Relaxed structures from a DFT study of Si substituting for Mo at the coincidence interface of tetragonal MoSi2(110) with Ru(0001)

They can include metastable forms and reference structures, such as a clean host or a free molecule. Learned potentials proposed many of the starting structures, and made any amorphous part.

A periodic cell (Mo41Ru76Si85), relaxed in r2SCAN with the first 40 atoms held:
202
Lattice="11.2827 3.9183 0 2.2264 11.755 0 -0.1415 0.4858 22.0889" pbc="T T T"
Ru 4.517 6.763 18.339
Ru 7.718 11.385 18.328
Ru 2.118 11.882 18.348
Ru 8.414 4.146 18.404
Ru 5.794 4.339 18.433
Ru 3.049 4.601 18.406
Ru 10.044 6.391 18.44
Ru 10.327 11.201 18.42
Ru 9.198 13.716 18.431
Ru 4.152 2.087 18.53
Ru 1.459 2.294 18.458
Ru 1.868 7.049 18.457
Ru 11.603 8.72 18.48
Ru 8.821 8.961 18.473
Ru 7.291 6.722 18.571
Ru 6.128 9.218 18.63
Ru 3.401 9.275 18.559
Ru 4.854 11.588 18.589
Ru 11.992 13.379 18.613
Si 0.218 2.161 20.59
Si 4.746 4.825 20.564
Si 9.343 4.796 20.554
Si 2.537 6.048 20.6
Si 4.74 10 20.601
Si 9.266 10.03 20.606
Si 9.257 12.56 20.561
Mo 2.497 3.477 20.746
Mo 4.809 7.426 20.72
Si 2.464 8.647 20.668
Si 7.117 8.63 20.689
Mo 2.495 11.251 20.725
Mo 6.958 11.342 20.727
Mo 11.532 11.267 20.733
Si 4.717 12.712 20.682
Si 4.84 2.19 20.785
Mo 7.038 3.479 20.784
Si 7.064 5.976 20.786
Mo 9.29 7.379 20.767
Si 11.446 14.008 20.783
Si 11.501 8.676 20.881
Si 3.801 6.276 0.836
Si 6.025 10.187 0.844
Si 3.755 11.477 0.849
Si 8.265 11.488 0.842
Si 1.53 2.347 0.874
Si 6.072 2.358 0.902
Si 8.313 3.647 0.868
Si 3.786 3.651 0.861
Mo 1.54 4.962 0.886
Mo 6.04 4.964 0.896
Mo 10.571 4.951 0.899
Si 8.314 6.264 0.884
Si 1.511 7.562 0.862
Si 6.04 7.573 0.862
Si 10.525 7.555 0.918
Mo 3.782 8.869 0.874
Mo 8.284 8.89 0.878
Si 10.551 10.187 0.861
Mo 6.01 12.8 0.882
Mo 10.539 12.776 0.888
Si 12.814 14.099 0.876
Si 0.4 1.695 3.136
Si 4.932 4.325 3.143
Si 9.454 4.324 3.139
Si 2.652 5.62 3.131
Si 7.162 5.617 3.135
Mo 4.914 6.932 3.141
Si 2.666 8.244 3.123
Si 11.704 8.247 3.134
Si 7.178 8.25 3.128
Si 4.895 9.538 3.122
Si 9.41 9.543 3.131
Mo 2.646 10.847 3.147
Mo 11.681 10.845 3.148
Mo 7.158 10.855 3.145
Si 4.907 12.164 3.139
Si 9.424 12.159 3.138
Si 11.658 13.449 3.129
Si 7.136 13.457 3.14
Mo 2.663 3.018 3.151
Mo 7.186 3.01 3.153
Mo 9.429 6.933 3.153
Si 1.552 2.382 5.422
Si 6.074 2.384 5.415
Si 3.786 3.675 5.415
Si 8.307 3.675 5.402
Mo 1.535 4.988 5.418
Mo 6.05 4.99 5.404
Mo 10.572 4.989 5.412
Si 3.813 6.306 5.366
Si 8.318 6.296 5.415
Si 1.518 7.595 5.394
Si 6.032 7.591 5.397
Si 10.54 7.582 5.387
Mo 3.783 8.904 5.399
Mo 8.306 8.9 5.396
Si 6.047 10.224 5.402
Si 10.562 10.218 5.404
Si 3.765 11.513 5.402
Si 8.271 11.512 5.405
Mo 6.018 12.843 5.416
Mo 10.551 12.811 5.409
Si 12.818 14.136 5.4
Mo 7.185 3.058 7.648
Si 2.711 5.686 7.579
Si 11.645 8.246 7.59
Si 7.201 8.28 7.62
Mo 7.157 10.877 7.633
Si 11.655 13.478 7.641
Si 0.427 1.729 7.711
Mo 2.647 3.096 7.744
Si 4.941 4.348 7.692
Si 9.457 4.348 7.696
Si 7.182 5.643 7.674
Mo 4.906 6.949 7.661
Mo 9.463 6.959 7.692
Si 2.66 8.277 7.67
Si 4.914 9.576 7.661
Si 9.408 9.581 7.673
Mo 11.711 10.838 7.707
Mo 2.657 10.877 7.656
Si 4.917 12.195 7.692
Si 9.41 12.184 7.673
Si 7.142 13.486 7.664
Si 1.529 5.074 9.6
Si 6.09 7.665 9.761
Mo 10.542 12.833 9.835
Si 8.38 14.049 9.834
Si 12.732 14.17 9.842
Mo 6.068 5.03 9.889
Mo 10.61 4.974 9.892
Mo 3.786 8.93 9.856
Mo 8.282 8.94 9.85
Si 10.439 10.399 9.934
Si 3.818 11.436 9.936
Mo 6.044 12.867 9.89
Si 8.302 6.254 10.01
Si 1.571 2.331 10.115
Si 3.941 3.646 10.068
Si 8.33 3.743 10.108
Si 3.903 6.415 10.127
Si 1.554 7.683 10.105
Si 10.403 7.66 10.055
Si 6.06 10.228 10.074
Si 8.202 11.505 10.063
Ru 5.579 2.824 12.022
Ru 1.688 5.467 11.968
Ru 11.442 7.013 12.034
Ru 2.892 2.971 12.096
Ru 8.719 7.259 12.148
Ru 10.218 9.498 12.077
Ru 2.105 10.201 12.121
Ru 3.6 12.443 12.072
Ru 7.213 5.028 12.228
Ru 4.399 5.223 12.154
Ru 5.945 7.466 12.152
Ru 3.219 7.717 12.201
Ru 7.486 9.813 12.206
Ru 4.794 9.984 12.193
Ru 11.717 11.876 12.189
Ru 9.122 12.082 12.217
Ru 10.581 14.27 12.206
Ru 9.84 4.812 12.295
Ru 6.359 12.159 12.273
Ru 2.961 4.544 14.219
Ru 4.539 6.816 14.249
Ru 11.577 8.676 14.186
Ru 10.371 11.096 14.247
Ru 4.2 2.072 14.252
Ru 1.48 2.295 14.271
Ru 5.769 4.348 14.277
Ru 10.036 6.441 14.259
Ru 7.284 6.643 14.26
Ru 1.803 7.016 14.27
Ru 8.811 8.886 14.285
Ru 6.078 9.082 14.262
Ru 3.366 9.305 14.287
Ru 7.644 11.351 14.331
Ru 4.886 11.569 14.284
Ru 2.169 11.774 14.256
Ru 11.944 13.427 14.258
Ru 9.136 13.678 14.262
Ru 8.448 4.127 14.353
Ru 2.892 2.993 16.341
Ru 9.893 4.859 16.298
Ru 4.43 5.218 16.269
Ru 3.244 7.745 16.345
Ru 11.789 11.844 16.332
Ru 9.097 12.083 16.284
Ru 5.597 2.771 16.372
Ru 7.162 5.112 16.389
Ru 1.7 5.467 16.361
Ru 11.46 7.127 16.372
Ru 8.717 7.321 16.353
Ru 5.973 7.534 16.388
Ru 10.259 9.561 16.375
Ru 7.494 9.763 16.373
Ru 4.785 9.994 16.374
Ru 2.065 10.208 16.381
Ru 6.31 12.264 16.384
Ru 3.598 12.469 16.354
Ru 10.641 14.28 16.377

A periodic cell (Mo41Ru76Si85), relaxed in r2SCAN with the first 40 atoms held:
202
Lattice="11.2827 3.9183 0 2.2264 11.755 0 -0.1415 0.4858 22.0889" pbc="T T T"
Ru 4.517 6.763 18.339
Ru 7.718 11.385 18.328
Ru 2.118 11.882 18.348
Ru 8.414 4.146 18.404
Ru 5.794 4.339 18.433
Ru 3.049 4.601 18.406
Ru 10.044 6.391 18.44
Ru 10.327 11.201 18.42
Ru 9.198 13.716 18.431
Ru 4.152 2.087 18.53
Ru 1.459 2.294 18.458
Ru 1.868 7.049 18.457
Ru 11.603 8.72 18.48
Ru 8.821 8.961 18.473
Ru 7.291 6.722 18.571
Ru 6.128 9.218 18.63
Ru 3.401 9.275 18.559
Ru 4.854 11.588 18.589
Ru 11.992 13.379 18.613
Si 0.218 2.161 20.59
Si 4.746 4.825 20.564
Si 9.343 4.796 20.554
Si 2.537 6.048 20.6
Si 4.74 10 20.601
Si 9.266 10.03 20.606
Si 9.257 12.56 20.561
Mo 2.497 3.477 20.746
Mo 4.809 7.426 20.72
Si 2.464 8.647 20.668
Si 7.117 8.63 20.689
Mo 2.495 11.251 20.725
Mo 6.958 11.342 20.727
Mo 11.532 11.267 20.733
Si 4.717 12.712 20.682
Si 4.84 2.19 20.785
Mo 7.038 3.479 20.784
Si 7.064 5.976 20.786
Mo 9.29 7.379 20.767
Si 11.446 14.008 20.783
Si 11.501 8.676 20.881
Si 3.811 6.238 0.837
Si 6.035 10.148 0.843
Si 3.765 11.438 0.847
Si 8.275 11.449 0.842
Si 1.539 2.309 0.872
Si 6.082 2.321 0.898
Si 3.795 3.613 0.862
Si 8.323 3.61 0.867
Mo 1.549 4.926 0.889
Mo 6.049 4.927 0.896
Mo 10.58 4.913 0.898
Si 8.325 6.228 0.886
Si 1.523 7.524 0.864
Si 6.048 7.534 0.865
Si 10.537 7.517 0.919
Mo 3.791 8.832 0.874
Mo 8.293 8.852 0.879
Si 10.562 10.148 0.86
Mo 10.549 12.738 0.886
Mo 6.02 12.763 0.879
Si 12.824 14.06 0.875
Si 0.417 1.625 3.135
Mo 7.203 2.941 3.148
Si 4.948 4.255 3.143
Si 9.473 4.254 3.139
Si 2.673 5.546 3.144
Si 7.179 5.547 3.135
Mo 4.932 6.859 3.147
Si 2.686 8.171 3.124
Si 7.196 8.178 3.127
Si 11.725 8.173 3.144
Si 4.914 9.464 3.124
Si 9.429 9.47 3.132
Mo 2.666 10.774 3.144
Mo 7.175 10.783 3.145
Mo 11.699 10.773 3.147
Si 4.927 12.09 3.129
Si 9.444 12.086 3.133
Si 7.155 13.383 3.129
Si 11.678 13.378 3.128
Mo 2.686 2.939 3.151
Mo 9.447 6.864 3.156
Si 1.58 2.274 5.416
Si 6.11 2.287 5.384
Si 3.812 3.569 5.42
Si 8.335 3.572 5.41
Mo 1.572 4.866 5.415
Mo 6.078 4.881 5.407
Mo 10.604 4.877 5.408
Si 3.825 6.192 5.397
Si 8.345 6.192 5.403
Si 1.548 7.486 5.392
Si 6.053 7.485 5.396
Si 10.578 7.483 5.413
Mo 3.808 8.802 5.405
Mo 8.321 8.811 5.402
Si 6.073 10.111 5.402
Si 10.6 10.113 5.402
Si 3.781 11.399 5.38
Si 8.308 11.405 5.399
Mo 6.056 12.717 5.42
Mo 10.57 12.723 5.397
Si 12.844 14.032 5.405
Mo 9.489 6.806 7.648
Si 7.239 8.136 7.623
Si 9.464 9.429 7.644
Mo 11.724 10.743 7.627
Si 4.91 12.018 7.603
Si 11.691 13.34 7.634
Si 7.24 13.376 7.583
Si 0.455 1.601 7.709
Mo 2.735 2.865 7.739
Mo 7.211 2.912 7.672
Si 4.965 4.222 7.692
Si 9.496 4.22 7.687
Si 2.683 5.508 7.697
Si 7.219 5.515 7.675
Mo 4.943 6.818 7.652
Si 2.691 8.127 7.678
Si 11.736 8.127 7.669
Si 4.951 9.419 7.681
Mo 2.712 10.746 7.69
Mo 7.177 10.773 7.712
Si 9.462 12.043 7.671
Si 6.13 12.616 9.625
Si 6.156 7.412 9.766
Mo 8.37 8.768 9.827
Si 10.618 10.141 9.83
Mo 10.579 12.673 9.833
Si 12.762 13.944 9.839
Mo 1.541 4.831 9.892
Mo 10.644 4.831 9.9
Mo 6.104 4.894 9.875
Si 10.521 7.519 9.899
Mo 3.831 8.74 9.879
Si 8.372 3.642 10.032
Si 3.792 6.218 10.005
Si 8.486 13.962 9.977
Si 1.557 2.3 10.116
Si 3.876 3.68 10.051
Si 8.364 6.138 10.082
Si 1.582 7.424 10.109
Si 6.137 9.878 10.095
Si 3.719 11.245 10.091
Si 8.373 11.248 10.094
Ru 5.545 2.922 12.048
Ru 11.399 7.086 12.029
Ru 1.356 0.777 12.092
Ru 2.85 3.075 12.086
Ru 10.229 9.576 12.104
Ru 4.806 10.086 12.115
Ru 2.099 10.281 12.093
Ru 6.326 12.328 12.058
Ru 7.207 5.101 12.229
Ru 4.396 5.322 12.161
Ru 8.701 7.338 12.186
Ru 5.907 7.587 12.154
Ru 3.216 7.754 12.239
Ru 7.518 9.868 12.174
Ru 11.748 11.926 12.2
Ru 9.116 12.151 12.194
Ru 10.571 14.315 12.165
Ru 9.806 4.906 12.284
Ru 1.716 5.6 12.273
Ru 4.182 2.13 14.219
Ru 11.553 8.719 14.236
Ru 6.072 9.162 14.246
Ru 10.361 11.166 14.233
Ru 4.908 11.637 14.227
Ru 2.159 11.825 14.248
Ru 1.465 2.331 14.273
Ru 8.441 4.168 14.34
Ru 5.771 4.398 14.291
Ru 2.979 4.593 14.261
Ru 10.027 6.49 14.272
Ru 7.269 6.702 14.264
Ru 4.552 6.872 14.263
Ru 1.803 7.11 14.35
Ru 8.818 8.933 14.287
Ru 3.36 9.366 14.264
Ru 7.605 11.432 14.261
Ru 11.937 13.487 14.257
Ru 9.125 13.726 14.252
Ru 2.895 3.007 16.341
Ru 9.889 4.885 16.298
Ru 4.441 5.253 16.278
Ru 7.495 9.81 16.349
Ru 11.765 11.894 16.347
Ru 9.077 12.111 16.268
Ru 3.606 12.487 16.349
Ru 5.588 2.795 16.368
Ru 7.163 5.141 16.394
Ru 1.7 5.496 16.378
Ru 11.459 7.141 16.379
Ru 8.714 7.356 16.358
Ru 5.974 7.577 16.392
Ru 3.262 7.79 16.358
Ru 10.253 9.6 16.377
Ru 4.783 10.041 16.357
Ru 2.06 10.237 16.38
Ru 6.309 12.297 16.368
Ru 10.628 14.31 16.373

A periodic cell (Mo41Ru76Si85), relaxed in r2SCAN with the first 40 atoms held:
202
Lattice="11.2827 3.9183 0 2.2264 11.755 0 -0.1415 0.4858 22.0889" pbc="T T T"
Ru 4.517 6.763 18.339
Ru 7.718 11.385 18.328
Ru 2.118 11.882 18.348
Ru 8.414 4.146 18.404
Ru 5.794 4.339 18.433
Ru 3.049 4.601 18.406
Ru 10.044 6.391 18.44
Ru 10.327 11.201 18.42
Ru 9.198 13.716 18.431
Ru 4.152 2.087 18.53
Ru 1.459 2.294 18.458
Ru 1.868 7.049 18.457
Ru 11.603 8.72 18.48
Ru 8.821 8.961 18.473
Ru 7.291 6.722 18.571
Ru 6.128 9.218 18.63
Ru 3.401 9.275 18.559
Ru 4.854 11.588 18.589
Ru 11.992 13.379 18.613
Si 0.218 2.161 20.59
Si 4.746 4.825 20.564
Si 9.343 4.796 20.554
Si 2.537 6.048 20.6
Si 4.74 10 20.601
Si 9.266 10.03 20.606
Si 9.257 12.56 20.561
Mo 2.497 3.477 20.746
Mo 4.809 7.426 20.72
Si 2.464 8.647 20.668
Si 7.117 8.63 20.689
Mo 2.495 11.251 20.725
Mo 6.958 11.342 20.727
Mo 11.532 11.267 20.733
Si 4.717 12.712 20.682
Si 4.84 2.19 20.785
Mo 7.038 3.479 20.784
Si 7.064 5.976 20.786
Mo 9.29 7.379 20.767
Si 11.446 14.008 20.783
Si 11.501 8.676 20.881
Si 3.787 6.263 0.837
Si 6.012 10.17 0.842
Si 3.742 11.462 0.849
Si 8.252 11.47 0.844
Si 1.517 2.332 0.868
Si 6.056 2.343 0.898
Si 3.773 3.637 0.86
Si 8.297 3.632 0.866
Mo 1.526 4.948 0.889
Mo 6.027 4.949 0.893
Mo 10.556 4.935 0.894
Si 8.302 6.251 0.883
Si 1.498 7.547 0.864
Si 10.512 7.541 0.919
Si 6.025 7.559 0.865
Mo 3.767 8.854 0.875
Mo 8.27 8.874 0.88
Si 10.538 10.172 0.859
Mo 5.996 12.785 0.881
Mo 10.525 12.761 0.885
Si 12.801 14.084 0.875
Si 0.375 1.668 3.119
Mo 2.64 2.987 3.145
Mo 7.158 2.983 3.147
Si 4.903 4.301 3.141
Si 9.428 4.296 3.123
Si 2.627 5.595 3.144
Si 7.133 5.593 3.133
Mo 4.887 6.907 3.148
Si 2.641 8.217 3.125
Si 7.153 8.22 3.128
Si 11.678 8.221 3.141
Si 4.869 9.51 3.128
Si 9.386 9.512 3.134
Mo 2.619 10.82 3.147
Mo 7.133 10.822 3.146
Mo 11.654 10.82 3.147
Si 4.883 12.131 3.135
Si 9.398 12.13 3.134
Si 7.111 13.426 3.139
Si 11.633 13.42 3.126
Mo 9.405 6.902 3.155
Si 6.031 2.343 5.411
Si 1.53 2.35 5.379
Si 3.745 3.635 5.416
Si 8.253 3.628 5.371
Mo 1.498 4.943 5.407
Mo 6.014 4.944 5.402
Mo 10.534 4.943 5.414
Si 3.758 6.259 5.397
Si 8.276 6.256 5.404
Si 1.48 7.551 5.397
Si 5.987 7.551 5.401
Si 10.516 7.553 5.41
Mo 8.271 8.85 5.405
Mo 3.737 8.876 5.416
Si 6.015 10.18 5.409
Si 10.533 10.178 5.406
Si 3.733 11.469 5.401
Si 8.24 11.468 5.403
Mo 5.985 12.789 5.405
Mo 10.507 12.785 5.399
Si 12.778 14.09 5.394
Si 0.421 1.712 7.576
Si 9.359 4.271 7.562
Mo 4.867 6.894 7.649
Si 7.153 8.229 7.628
Mo 7.11 10.837 7.638
Mo 11.644 10.82 7.645
Si 11.615 13.421 7.649
Mo 2.6 2.985 7.693
Mo 7.158 3.015 7.673
Si 4.885 4.301 7.673
Si 2.603 5.589 7.702
Si 7.125 5.605 7.682
Mo 9.415 6.858 7.713
Si 2.617 8.207 7.68
Si 11.636 8.223 7.686
Si 4.874 9.515 7.676
Si 9.368 9.522 7.66
Mo 2.585 10.856 7.721
Si 4.871 12.129 7.7
Si 9.372 12.132 7.67
Si 7.09 13.434 7.659
Si 10.56 4.97 9.581
Si 6.011 7.586 9.76
Mo 8.239 8.893 9.847
Si 10.466 10.304 9.84
Mo 10.502 12.783 9.837
Si 8.285 13.974 9.832
Mo 1.451 4.915 9.898
Mo 6.004 4.977 9.878
Mo 3.76 8.836 9.874
Mo 5.98 12.828 9.893
Si 12.732 13.935 9.911
Si 3.792 3.693 9.972
Si 10.404 7.723 10.027
Si 3.809 11.314 10.006
Si 1.544 2.354 10.102
Si 3.725 6.271 10.055
Si 8.184 6.295 10.097
Si 1.527 7.473 10.077
Si 6.048 10.171 10.058
Si 8.184 11.461 10.102
Si 8.177 3.665 10.163
Ru 9.886 4.835 11.816
Ru 5.603 2.864 12.027
Ru 11.488 7.114 12.033
Ru 10.282 9.537 12.044
Ru 3.658 12.498 12.013
Ru 2.917 3.053 12.095
Ru 2.15 10.214 12.127
Ru 7.215 5.059 12.209
Ru 4.441 5.281 12.188
Ru 8.752 7.322 12.168
Ru 5.98 7.527 12.173
Ru 3.256 7.721 12.238
Ru 7.523 9.843 12.204
Ru 4.833 10.022 12.181
Ru 11.782 11.904 12.194
Ru 9.154 12.108 12.228
Ru 10.618 14.257 12.214
Ru 1.779 5.558 12.288
Ru 6.401 12.206 12.274
Ru 4.221 2.103 14.249
Ru 10.074 6.415 14.199
Ru 11.579 8.69 14.235
Ru 10.402 11.129 14.248
Ru 2.174 11.828 14.192
Ru 1.481 2.317 14.265
Ru 8.513 4.162 14.288
Ru 5.795 4.369 14.284
Ru 3.022 4.56 14.28
Ru 7.326 6.663 14.256
Ru 4.582 6.85 14.267
Ru 1.832 7.086 14.349
Ru 8.847 8.922 14.275
Ru 6.104 9.12 14.265
Ru 3.396 9.324 14.298
Ru 7.668 11.374 14.334
Ru 4.903 11.607 14.261
Ru 11.978 13.468 14.269
Ru 9.16 13.707 14.254
Ru 2.903 2.99 16.347
Ru 9.913 4.872 16.269
Ru 4.467 5.239 16.285
Ru 8.748 7.327 16.341
Ru 9.111 12.105 16.283
Ru 3.598 12.481 16.345
Ru 5.608 2.784 16.372
Ru 7.193 5.113 16.376
Ru 1.714 5.48 16.378
Ru 11.463 7.117 16.374
Ru 5.995 7.55 16.391
Ru 3.276 7.771 16.365
Ru 10.266 9.585 16.38
Ru 7.514 9.775 16.369
Ru 4.801 10.018 16.37
Ru 2.079 10.239 16.378
Ru 11.789 11.88 16.352
Ru 6.322 12.278 16.38
Ru 10.652 14.314 16.369

A periodic cell (Mo41Ru76Si85), relaxed in r2SCAN with the first 40 atoms held:
202
Lattice="11.2827 3.9183 0 2.2264 11.755 0 -0.1415 0.4858 22.0889" pbc="T T T"
Ru 4.517 6.763 18.339
Ru 7.718 11.385 18.328
Ru 2.118 11.882 18.348
Ru 8.414 4.146 18.404
Ru 5.794 4.339 18.433
Ru 3.049 4.601 18.406
Ru 10.044 6.391 18.44
Ru 10.327 11.201 18.42
Ru 9.198 13.716 18.431
Ru 4.152 2.087 18.53
Ru 1.459 2.294 18.458
Ru 1.868 7.049 18.457
Ru 11.603 8.72 18.48
Ru 8.821 8.961 18.473
Ru 7.291 6.722 18.571
Ru 6.128 9.218 18.63
Ru 3.401 9.275 18.559
Ru 4.854 11.588 18.589
Ru 11.992 13.379 18.613
Si 0.218 2.161 20.59
Si 4.746 4.825 20.564
Si 9.343 4.796 20.554
Si 2.537 6.048 20.6
Si 4.74 10 20.601
Si 9.266 10.03 20.606
Si 9.257 12.56 20.561
Mo 2.497 3.477 20.746
Mo 4.809 7.426 20.72
Si 2.464 8.647 20.668
Si 7.117 8.63 20.689
Mo 2.495 11.251 20.725
Mo 6.958 11.342 20.727
Mo 11.532 11.267 20.733
Si 4.717 12.712 20.682
Si 4.84 2.19 20.785
Mo 7.038 3.479 20.784
Si 7.064 5.976 20.786
Mo 9.29 7.379 20.767
Si 11.446 14.008 20.783
Si 11.501 8.676 20.881
Si 3.799 6.263 0.839
Si 6.023 10.172 0.843
Si 3.754 11.463 0.849
Si 8.264 11.474 0.843
Si 1.528 2.334 0.872
Si 6.07 2.346 0.9
Si 3.783 3.638 0.86
Si 8.311 3.635 0.868
Mo 10.569 4.937 0.898
Mo 1.538 4.95 0.889
Mo 6.039 4.952 0.894
Si 8.314 6.253 0.884
Si 1.51 7.55 0.864
Si 10.525 7.543 0.92
Si 6.037 7.559 0.865
Mo 3.78 8.856 0.876
Mo 8.282 8.877 0.88
Si 10.55 10.174 0.862
Mo 6.009 12.787 0.881
Mo 10.537 12.763 0.887
Si 12.813 14.085 0.877
Si 0.397 1.67 3.136
Mo 2.664 2.991 3.148
Si 4.927 4.303 3.134
Si 9.452 4.299 3.136
Si 2.649 5.598 3.145
Si 7.157 5.593 3.132
Mo 4.912 6.905 3.149
Si 2.666 8.217 3.127
Si 7.175 8.225 3.128
Si 11.701 8.224 3.144
Si 4.893 9.511 3.127
Si 9.408 9.517 3.134
Mo 2.645 10.819 3.149
Mo 7.156 10.827 3.144
Mo 11.676 10.825 3.148
Si 4.905 12.137 3.136
Si 9.42 12.136 3.136
Si 7.135 13.431 3.137
Si 11.655 13.426 3.129
Mo 7.181 2.991 3.151
Mo 9.425 6.91 3.155
Si 1.547 2.347 5.416
Si 6.066 2.347 5.406
Si 3.769 3.636 5.4
Si 8.307 3.641 5.403
Mo 1.533 4.951 5.41
Mo 6.045 4.957 5.421
Mo 10.565 4.957 5.405
Si 3.793 6.262 5.404
Si 8.322 6.263 5.396
Si 1.51 7.557 5.397
Si 6.026 7.557 5.397
Si 10.548 7.553 5.411
Mo 3.787 8.855 5.417
Mo 8.299 8.861 5.402
Si 6.046 10.187 5.405
Si 10.562 10.185 5.407
Si 3.763 11.475 5.4
Si 8.27 11.475 5.402
Mo 6.022 12.796 5.402
Mo 10.537 12.797 5.405
Si 12.817 14.101 5.399
Si 4.912 4.269 7.64
Si 7.196 5.599 7.601
Si 7.187 8.238 7.641
Mo 2.654 10.837 7.648
Mo 7.153 10.839 7.638
Mo 11.684 10.819 7.646
Si 11.658 13.428 7.635
Si 0.422 1.688 7.688
Mo 2.67 3.013 7.684
Mo 7.184 3.019 7.679
Si 9.461 4.29 7.705
Si 2.64 5.605 7.702
Mo 4.928 6.88 7.731
Mo 9.41 6.879 7.71
Si 2.646 8.23 7.675
Si 11.686 8.217 7.676
Si 4.909 9.54 7.669
Si 9.406 9.527 7.659
Si 9.41 12.133 7.673
Si 4.915 12.154 7.679
Si 7.151 13.435 7.662
Si 5.853 5.041 9.798
Si 6.017 7.772 9.822
Mo 10.546 12.779 9.834
Si 12.745 14.097 9.844
Mo 1.496 4.934 9.901
Mo 10.641 4.928 9.882
Si 10.488 7.682 9.947
Mo 3.764 8.917 9.865
Mo 8.282 8.892 9.85
Si 10.521 10.284 9.865
Si 3.811 11.419 9.933
Mo 6.035 12.849 9.886
Si 8.363 13.918 9.893
Si 1.554 2.34 10.041
Si 3.801 3.654 10.003
Si 3.646 6.413 10.027
Si 8.37 3.657 10.068
Si 8.429 6.271 10.068
Si 1.506 7.557 10.068
Si 6.059 10.251 10.077
Si 8.245 11.436 10.068
Ru 7.18 5.047 11.735
Ru 4.408 5.255 11.948
Ru 11.434 7.025 11.984
Ru 3.615 12.48 12.049
Ru 5.572 2.781 12.084
Ru 2.881 2.994 12.108
Ru 10.259 9.512 12.073
Ru 2.112 10.216 12.118
Ru 8.73 7.31 12.195
Ru 5.969 7.522 12.177
Ru 3.216 7.735 12.224
Ru 7.503 9.838 12.204
Ru 4.802 10.016 12.192
Ru 11.758 11.9 12.204
Ru 9.139 12.095 12.215
Ru 10.585 14.266 12.2
Ru 9.855 4.86 12.275
Ru 1.722 5.563 12.289
Ru 6.366 12.185 12.281
Ru 5.776 4.381 14.215
Ru 3.018 4.563 14.235
Ru 7.288 6.629 14.245
Ru 4.565 6.815 14.236
Ru 11.569 8.689 14.244
Ru 10.38 11.118 14.249
Ru 2.175 11.797 14.244
Ru 4.191 2.082 14.261
Ru 1.475 2.305 14.264
Ru 8.418 4.164 14.29
Ru 10.042 6.457 14.265
Ru 1.818 7.081 14.35
Ru 8.835 8.916 14.286
Ru 6.086 9.107 14.257
Ru 3.37 9.33 14.295
Ru 7.649 11.366 14.335
Ru 4.889 11.592 14.283
Ru 11.95 13.454 14.258
Ru 9.14 13.7 14.254
Ru 2.896 2.999 16.337
Ru 9.887 4.859 16.285
Ru 4.457 5.226 16.261
Ru 11.774 11.877 16.349
Ru 9.1 12.1 16.284
Ru 5.603 2.798 16.365
Ru 7.158 5.111 16.366
Ru 1.712 5.476 16.38
Ru 11.463 7.12 16.375
Ru 8.718 7.329 16.352
Ru 5.98 7.535 16.378
Ru 3.272 7.76 16.353
Ru 10.26 9.576 16.384
Ru 7.503 9.767 16.368
Ru 4.789 10.007 16.376
Ru 2.067 10.225 16.382
Ru 6.313 12.274 16.387
Ru 3.599 12.478 16.354
Ru 10.637 14.313 16.361
